Relaxed crystal structures

Zr7Co3 (P63mc), relaxed in r2SCAN:
{"group": "P6_3mc", "cell": {"a": 8.901, "c": 5.601}, "sites": [["Zr", "2b", "1/3", "2/3", 0], ["Zr", "6c", 0.1298, 0.8702, 0.2024], ["Zr", "6c", 0.4616, 0.5384, 0.5084], ["Co", "6c", 0.1889, 0.8111, 0.7552]]}

Zr2CoAs (P21/m), relaxed in r2SCAN:
{"group": "P2_1/m", "cell": {"a": 5.346, "b": 3.709, "c": 7.59, "beta": 109.58}, "sites": [["Zr", "2e", 0.1948, 0.25, 0.415], ["Zr", "2e", 0.7332, 0.25, 0.9397], ["Co", "2e", 0.1271, 0.25, 0.7906], ["As", "2e", 0.6313, 0.25, 0.2902]]}

CoSn2 (I4/mcm), relaxed in r2SCAN:
{"group": "I4/mcm", "cell": {"a": 6.318, "c": 5.455}, "sites": [["Co", "4a", 0, 0, 0.25], ["Sn", "8h", 0.167, 0.667, 0]]}

Co4Al5Si (C2/m), relaxed in r2SCAN:
{"group": "C2/m", "cell": {"a": 12.007, "b": 3.962, "c": 5.465, "beta": 91.25}, "sites": [["Co", "4i", 0.1573, 0, 0.7424], ["Co", "4i", 0.4919, 0, 0.2601], ["Al", "2a", 0, 0, 0], ["Al", "4i", 0.3268, 0, 0.5116], ["Al", "4i", 0.3281, 0, 0.9941], ["Si", "2c", 0, 0, 0.5]]}

Co4Al5Si (P3m1), relaxed in r2SCAN:
{"group": "P3m1", "cell": {"a": 3.967, "c": 9.555}, "sites": [["Al", "1a", 0, 0, 0], ["Al", "1a", 0, 0, 0.5019], ["Co", "1b", "1/3", "2/3", 0.0839], ["Co", "1b", "1/3", "2/3", 0.5668], ["Si", "1b", "1/3", "2/3", 0.3265], ["Al", "1b", "1/3", "2/3", 0.8256], ["Co", "1c", "2/3", "1/3", 0.4248], ["Co", "1c", "2/3", "1/3", 0.9328], ["Al", "1c", "2/3", "1/3", 0.1817], ["Al", "1c", "2/3", "1/3", 0.678]]}

ScZr3Co2 (Cmme), relaxed in r2SCAN:
{"group": "Cmme", "cell": {"a": 5.614, "b": 8.993, "c": 8.85}, "sites": [["Sc", "4g", 0, 0.25, 0.0757], ["Zr", "4g", 0, 0.25, 0.4268], ["Zr", "8m", 0, 0.0722, 0.7507], ["Co", "4a", 0.25, 0, 0], ["Co", "4b", 0.25, 0, 0.5]]}

ScZr3Co2 (Fd-3m), relaxed in r2SCAN:
{"group": "Fd-3m", "origin": 2, "cell": {"a": 12.117}, "sites": [["Sc", "16d", 0.5, 0.5, 0.5], ["Zr", "48f", 0.3134, 0.125, 0.125], ["Co", "32e", 0.2739, 0.2739, 0.2739]]}

Zr2Co (Fd-3m), relaxed in r2SCAN:
{"group": "Fd-3m", "origin": 2, "cell": {"a": 12.136}, "sites": [["Zr", "16d", 0.5, 0.5, 0.5], ["Zr", "48f", 0.3125, 0.125, 0.125], ["Co", "32e", 0.2758, 0.2758, 0.2758]]}

Nb4CoGe (P4/mcc), relaxed in r2SCAN:
{"group": "P4/mcc", "cell": {"a": 6.22, "c": 5.061}, "sites": [["Nb", "8m", 0.1465, 0.3302, 0], ["Co", "2a", 0, 0, 0.25], ["Ge", "2c", 0.5, 0.5, 0.25]]}
